Relaxed structures from a DFT study of the etch step *WBr + *Br → WBr2(g) (the W is an adatom, and takes Br from the terrace) on W(110) with 0.9 Br per nm² on its terrace

They can include metastable forms and reference structures, such as a clean host or a free molecule. Learned potentials proposed many of the starting structures, and made any amorphous part.

A slab (2 Br and 65 W atoms), relaxed in r2SCAN+rVV10 with the first 32 atoms held:
67
Lattice="10.9511 0 0 -3.6504 10.3248 0 0 0 22.5" pbc="T T F"
W 0.913 1.291 6
W 3.65 1.291 6
W 6.388 1.291 6
W 9.126 1.291 6
W 0 3.872 6
W 2.738 3.872 6
W 5.475 3.872 6
W 8.213 3.872 6
W -0.913 6.453 6
W 1.825 6.453 6
W 4.563 6.453 6
W 7.301 6.453 6
W -1.825 9.034 6
W 0.913 9.034 6
W 3.65 9.034 6
W 6.388 9.034 6
W 0 0 8.235
W 2.738 0 8.235
W 5.476 0 8.235
W 8.213 0 8.235
W -0.913 2.581 8.235
W 1.825 2.581 8.235
W 4.563 2.581 8.235
W 7.301 2.581 8.235
W -1.825 5.162 8.235
W 0.913 5.162 8.235
W 3.65 5.162 8.235
W 6.388 5.162 8.235
W -2.738 7.744 8.235
W 0 7.744 8.235
W 2.738 7.744 8.235
W 5.475 7.744 8.235
W 3.625 1.274 10.442
W 7.316 6.479 10.443
W 0.899 1.297 10.482
W 6.378 1.291 10.482
W 9.102 1.297 10.477
W 0.003 3.867 10.492
W 2.73 3.867 10.49
W 5.482 3.868 10.46
W 8.213 3.876 10.487
W -0.896 6.448 10.486
W 1.838 6.456 10.475
W 4.571 6.459 10.479
W -1.823 9.035 10.475
W 0.919 9.03 10.481
W 3.654 9.036 10.479
W 6.384 9.043 10.477
W 2.727 0.004 12.613
W 4.548 2.566 12.64
W -1.839 5.198 12.632
W 6.398 5.187 12.646
W 0 7.735 12.648
W 2.734 7.724 12.645
W 8.208 7.748 12.613
W 1.828 10.293 12.63
W 4.566 10.318 12.632
W 7.299 10.314 12.628
W 1.852 2.548 12.676
W 10.025 2.583 12.656
W 0.931 5.199 12.687
W 3.683 5.178 12.723
W 5.446 7.758 12.653
W 7.294 2.586 12.807
W 5.577 3.794 14.501
Br 0.52 3.505 14.757
Br 7.499 2.426 15.544

A slab (2 Br and 65 W atoms), relaxed in r2SCAN+rVV10 with the first 32 atoms held:
67
Lattice="10.9511 0 0 -3.6504 10.3248 0 0 0 22.5" pbc="T T F"
W 0.913 1.291 6
W 3.65 1.291 6
W 6.388 1.291 6
W 9.126 1.291 6
W 0 3.872 6
W 2.738 3.872 6
W 5.475 3.872 6
W 8.213 3.872 6
W -0.913 6.453 6
W 1.825 6.453 6
W 4.563 6.453 6
W 7.301 6.453 6
W -1.825 9.034 6
W 0.913 9.034 6
W 3.65 9.034 6
W 6.388 9.034 6
W 0 0 8.235
W 2.738 0 8.235
W 5.476 0 8.235
W 8.213 0 8.235
W -0.913 2.581 8.235
W 1.825 2.581 8.235
W 4.563 2.581 8.235
W 7.301 2.581 8.235
W -1.825 5.162 8.235
W 0.913 5.162 8.235
W 3.65 5.162 8.235
W 6.388 5.162 8.235
W -2.738 7.744 8.235
W 0 7.744 8.235
W 2.738 7.744 8.235
W 5.475 7.744 8.235
W 3.629 1.264 10.448
W 0.903 1.292 10.473
W 6.379 1.283 10.471
W 9.115 1.297 10.486
W -0.002 3.872 10.481
W 2.738 3.861 10.48
W 5.471 3.87 10.459
W 8.217 3.869 10.469
W 1.841 6.445 10.496
W -0.903 6.453 10.486
W 4.569 6.459 10.495
W 7.322 6.487 10.454
W -1.818 9.029 10.492
W 0.929 9.028 10.464
W 3.658 9.028 10.485
W 6.397 9.042 10.47
W 0 0.004 12.633
W 2.74 0.012 12.603
W 8.214 0.026 12.631
W 1.812 2.593 12.648
W 4.559 2.553 12.642
W 0.969 5.125 12.64
W 6.428 5.163 12.614
W 1.854 10.304 12.632
W 10.035 2.585 12.655
W -1.78 5.12 12.668
W 0.035 7.732 12.667
W 5.495 7.74 12.69
W 2.675 7.765 12.675
W 8.148 7.773 12.653
W 7.286 2.588 12.751
W 3.704 5.11 12.798
W 5.589 3.794 14.467
Br -1.466 6.85 14.737
Br 3.947 7.018 14.825

A slab (2 Br and 65 W atoms), relaxed in r2SCAN+rVV10 with the first 32 atoms held:
67
Lattice="10.9511 0 0 -3.6504 10.3248 0 0 0 22.5" pbc="T T F"
W 0.913 1.291 6
W 3.65 1.291 6
W 6.388 1.291 6
W 9.126 1.291 6
W 0 3.872 6
W 2.738 3.872 6
W 5.475 3.872 6
W 8.213 3.872 6
W -0.913 6.453 6
W 1.825 6.453 6
W 4.563 6.453 6
W 7.301 6.453 6
W -1.825 9.034 6
W 0.913 9.034 6
W 3.65 9.034 6
W 6.388 9.034 6
W 0 0 8.235
W 2.738 0 8.235
W 5.476 0 8.235
W 8.213 0 8.235
W -0.913 2.581 8.235
W 1.825 2.581 8.235
W 4.563 2.581 8.235
W 7.301 2.581 8.235
W -1.825 5.162 8.235
W 0.913 5.162 8.235
W 3.65 5.162 8.235
W 6.388 5.162 8.235
W -2.738 7.744 8.235
W 0 7.744 8.235
W 2.738 7.744 8.235
W 5.475 7.744 8.235
W 3.632 1.27 10.445
W 7.325 6.472 10.44
W 0.896 1.296 10.491
W 6.377 1.287 10.479
W 9.102 1.293 10.473
W 0 3.872 10.495
W 2.734 3.866 10.498
W 5.467 3.876 10.462
W 8.218 3.876 10.484
W -0.897 6.449 10.476
W 1.842 6.45 10.481
W 4.572 6.456 10.482
W -1.823 9.035 10.475
W 0.918 9.027 10.476
W 3.646 9.036 10.48
W 6.382 9.04 10.484
W 2.736 0 12.613
W 8.216 0.028 12.644
W 4.555 2.564 12.65
W 6.406 5.186 12.637
W -2.732 7.741 12.612
W 0.002 7.731 12.637
W 2.734 7.756 12.638
W 5.462 7.779 12.632
W 1.844 10.315 12.646
W 7.301 10.312 12.636
W 1.844 2.53 12.667
W 7.29 2.595 12.736
W 9.983 2.566 12.682
W 0.887 5.189 12.659
W 9.096 5.178 12.653
W 3.676 5.184 12.8
W 5.38 3.96 14.499
Br 0.497 3.491 14.732
Br 3.531 5.426 15.538

A molecule (2 Br and 1 W atoms, net moment 4 μB), relaxed in r2SCAN+rVV10:
3
pbc="F F F"
W -0.317 -0.361 -0.243
Br -1.629 1.514 0.47
Br 1.946 -1.153 -0.227

A slab (2 Br and 65 W atoms), relaxed in r2SCAN+rVV10 with the first 32 atoms held:
67
Lattice="10.9511 0 0 -3.6504 10.3248 0 0 0 22.5" pbc="T T F"
W 0.913 1.291 6
W 3.65 1.291 6
W 6.388 1.291 6
W 9.126 1.291 6
W 0 3.872 6
W 2.738 3.872 6
W 5.475 3.872 6
W 8.213 3.872 6
W -0.913 6.453 6
W 1.825 6.453 6
W 4.563 6.453 6
W 7.301 6.453 6
W -1.825 9.034 6
W 0.913 9.034 6
W 3.65 9.034 6
W 6.388 9.034 6
W 0 0 8.235
W 2.738 0 8.235
W 5.476 0 8.235
W 8.213 0 8.235
W -0.913 2.581 8.235
W 1.825 2.581 8.235
W 4.563 2.581 8.235
W 7.301 2.581 8.235
W -1.825 5.162 8.235
W 0.913 5.162 8.235
W 3.65 5.162 8.235
W 6.388 5.162 8.235
W -2.738 7.744 8.235
W 0 7.744 8.235
W 2.738 7.744 8.235
W 5.475 7.744 8.235
W -0.013 3.852 10.445
W 3.664 9.053 10.445
W 0.917 1.287 10.48
W 3.651 1.291 10.477
W 6.384 1.294 10.48
W 9.126 1.291 10.484
W 2.729 3.875 10.483
W 5.466 3.879 10.48
W 8.209 3.875 10.48
W -0.907 6.445 10.483
W 1.825 6.453 10.476
W 4.557 6.461 10.483
W 7.301 6.453 10.476
W -1.816 9.028 10.481
W 0.922 9.031 10.483
W 6.393 9.031 10.48
W 2.737 0 12.633
W 5.474 0.017 12.636
W 8.213 0 12.621
W -0.912 2.582 12.621
W 1.827 2.563 12.636
W 4.565 2.581 12.633
W 7.299 2.583 12.645
W 6.389 5.161 12.633
W 9.11 5.158 12.636
W -2.738 7.744 12.633
W 5.492 7.749 12.636
W -3.649 10.324 12.645
W 0.903 5.148 12.673
W 3.666 5.152 12.743
W -0.015 7.754 12.744
W 2.748 7.758 12.673
W 1.825 6.454 14.624
Br 3.733 5.105 15.479
Br -0.083 7.801 15.479

A slab (2 Br and 65 W atoms), relaxed in r2SCAN+rVV10 with the first 32 atoms held:
67
Lattice="10.9511 0 0 -3.6504 10.3248 0 0 0 22.5" pbc="T T F"
W 0.913 1.291 6
W 3.65 1.291 6
W 6.388 1.291 6
W 9.126 1.291 6
W 0 3.872 6
W 2.738 3.872 6
W 5.475 3.872 6
W 8.213 3.872 6
W -0.913 6.453 6
W 1.825 6.453 6
W 4.563 6.453 6
W 7.301 6.453 6
W -1.825 9.034 6
W 0.913 9.034 6
W 3.65 9.034 6
W 6.388 9.034 6
W 0 0 8.235
W 2.738 0 8.235
W 5.476 0 8.235
W 8.213 0 8.235
W -0.913 2.581 8.235
W 1.825 2.581 8.235
W 4.563 2.581 8.235
W 7.301 2.581 8.235
W -1.825 5.162 8.235
W 0.913 5.162 8.235
W 3.65 5.162 8.235
W 6.388 5.162 8.235
W -2.738 7.744 8.235
W 0 7.744 8.235
W 2.738 7.744 8.235
W 5.475 7.744 8.235
W -0.014 3.845 10.448
W 4.577 6.48 10.448
W 0.916 1.285 10.485
W 3.642 1.297 10.489
W 6.381 1.29 10.479
W 9.118 1.284 10.484
W 2.714 3.863 10.474
W 5.471 3.87 10.478
W 8.207 3.874 10.472
W -0.908 6.455 10.478
W 1.849 6.462 10.474
W 7.307 6.451 10.472
W -1.818 9.035 10.479
W 0.921 9.028 10.489
W 3.647 9.04 10.485
W 6.396 9.041 10.484
W 0.005 0.003 12.635
W 5.469 0.006 12.638
W 7.298 2.585 12.646
W 10.026 2.586 12.612
W 0.839 5.157 12.641
W 3.724 5.168 12.641
W -2.735 7.74 12.645
W 5.488 7.739 12.612
W -0.906 10.319 12.638
W 4.558 10.322 12.635
W 1.833 2.607 12.75
W 4.601 2.582 12.655
W 6.426 5.162 12.655
W 9.088 5.163 12.655
W -0.038 7.743 12.655
W 2.73 7.718 12.749
W 2.282 5.162 14.634
Br 2.115 2.806 15.474
Br 2.449 7.518 15.473
